Relaxed structures: CuSbF6

In CuSbF6, one Sb atom in 4 was replaced by Ge, Sn or Bi. All runs used one cell of 32 atoms, in which the atoms and the lattice relaxed.

Ge substituting for Sb in CuSbF6 (Fm-3m), 1 in 4, spin-polarized, relaxed in r2SCAN:
{"group": "Pm-3m", "cell": {"a": 7.965}, "sites": [["Cu", "1a", 0, 0, 0], ["Cu", "3c", 0, 0.5, 0.5], ["F", "6e", 0, 0, 0.2584], ["F", "6f", 0.2706, 0.5, 0.5], ["F", "12h", 0, 0.2409, 0.5], ["Ge", "1b", 0.5, 0.5, 0.5], ["Sb", "3d", 0, 0, 0.5]]}

Ge substituting for Sb in CuSbF6 (Fm-3m), 1 in 4, spin-polarized, relaxed in PBEsol:
{"group": "Pm-3m", "cell": {"a": 7.959}, "sites": [["Cu", "1a", 0, 0, 0], ["Cu", "3c", 0, 0.5, 0.5], ["F", "6e", 0, 0, 0.2548], ["F", "6f", 0.2692, 0.5, 0.5], ["F", "12h", 0, 0.2448, 0.5], ["Ge", "1b", 0.5, 0.5, 0.5], ["Sb", "3d", 0, 0, 0.5]]}

Sn substituting for Sb in CuSbF6 (Fm-3m), 1 in 4, spin-polarized, relaxed in r2SCAN:
{"group": "Pm-3m", "cell": {"a": 8.043}, "sites": [["Cu", "1a", 0, 0, 0], ["Cu", "3c", 0, 0.5, 0.5], ["F", "6e", 0, 0, 0.2601], ["F", "6f", 0.2524, 0.5, 0.5], ["F", "12h", 0, 0.2388, 0.5], ["Sb", "3d", 0, 0, 0.5], ["Sn", "1b", 0.5, 0.5, 0.5]]}

Sn substituting for Sb in CuSbF6 (Fm-3m), 1 in 4, spin-polarized, relaxed in PBEsol:
{"group": "Pm-3m", "cell": {"a": 8.035}, "sites": [["Cu", "1a", 0, 0, 0], ["Cu", "3c", 0, 0.5, 0.5], ["F", "6e", 0, 0, 0.2564], ["F", "6f", 0.251, 0.5, 0.5], ["F", "12h", 0, 0.2422, 0.5], ["Sb", "3d", 0, 0, 0.5], ["Sn", "1b", 0.5, 0.5, 0.5]]}

Bi substituting for Sb in CuSbF6 (Fm-3m), 1 in 4, spin-polarized, relaxed in r2SCAN (doubtful: the cells may differ in a second way, such as a distortion that only some of them made, so their differences needn't come from the stated change):
32
Lattice="0.3335 -7.7337 -0.3299 -7.737 0.3337 0.3275 0.3276 -0.3301 -7.7371" pbc="T T T"
F -6.725 -5.689 -7.276
F -1.274 -4.62 -7.306
F -3.074 -1.95 -7.083
F -5.367 -0.472 -7.048
F -2.789 -7.295 -6.146
F -3.937 -4.467 -6.02
F -6.759 -3.402 -5.788
F -0.15 -0.701 -5.688
F -0.112 -6.143 -4.631
F -1.395 -3.47 -4.468
F -5.459 -7.077 -4.348
F -4.144 -1.719 -4.271
Cu 0.325 -4.034 -4.036
Bi -3.543 -3.867 -3.872
Sb 0.158 -0.167 -3.871
Cu -3.71 0 -3.707
F -2.943 -6.014 -3.473
F -1.628 -0.656 -3.396
F -5.692 -4.264 -3.276
F -6.974 -1.59 -3.113
F -6.937 -7.033 -2.056
F -0.328 -4.331 -1.956
F -3.15 -3.267 -1.724
F -4.298 -0.439 -1.598
F -1.72 -7.261 -0.696
F -4.013 -5.784 -0.661
F -0.362 -2.044 -0.468
F -5.813 -3.113 -0.438
Sb 0.161 -3.869 -0.167
Cu -3.707 -3.702 -0.003
Cu -0.005 -0.002 -0.002
Sb -3.874 0.165 0.162

Bi substituting for Sb in CuSbF6 (Fm-3m), 1 in 4, spin-polarized, relaxed in PBEsol:
32
Lattice="0.103 -7.9632 -0.1031 -7.9656 0.103 0.1048 0.1048 -0.1031 -7.9657" pbc="T T T"
F -7.529 -5.902 -7.721
F -1.71 -4.332 -7.572
F -5.803 -0.25 -7.64
F -3.627 -1.92 -7.5
F -3.546 -7.569 -6.157
F -4.205 -4.37 -6.18
F -7.401 -3.727 -6.048
F -0.141 -0.341 -5.904
F -1.689 -3.657 -4.37
F -0.301 -6.157 -4.336
F -4.274 -1.789 -4.309
F -5.95 -7.496 -4.235
Bi -3.885 -3.984 -3.984
Cu 0.098 -4.035 -4.037
Sb 0.047 -0.053 -3.985
Cu -3.936 -0.002 -3.933
F -3.496 -6.178 -3.659
F -1.819 -0.471 -3.734
F -6.08 -4.31 -3.599
F -7.468 -1.81 -3.632
F -7.628 -7.626 -2.065
F -0.368 -4.24 -1.921
F -3.564 -3.597 -1.789
F -4.223 -0.399 -1.811
F -4.142 -6.047 -0.468
F -6.06 -3.635 -0.397
F -1.966 -7.717 -0.328
F -0.24 -2.065 -0.248
Sb 0.046 -3.984 -0.054
Cu -3.937 -3.932 -0.001
Cu -0.006 -0.002 -0.002
Sb -3.989 0.05 0.05
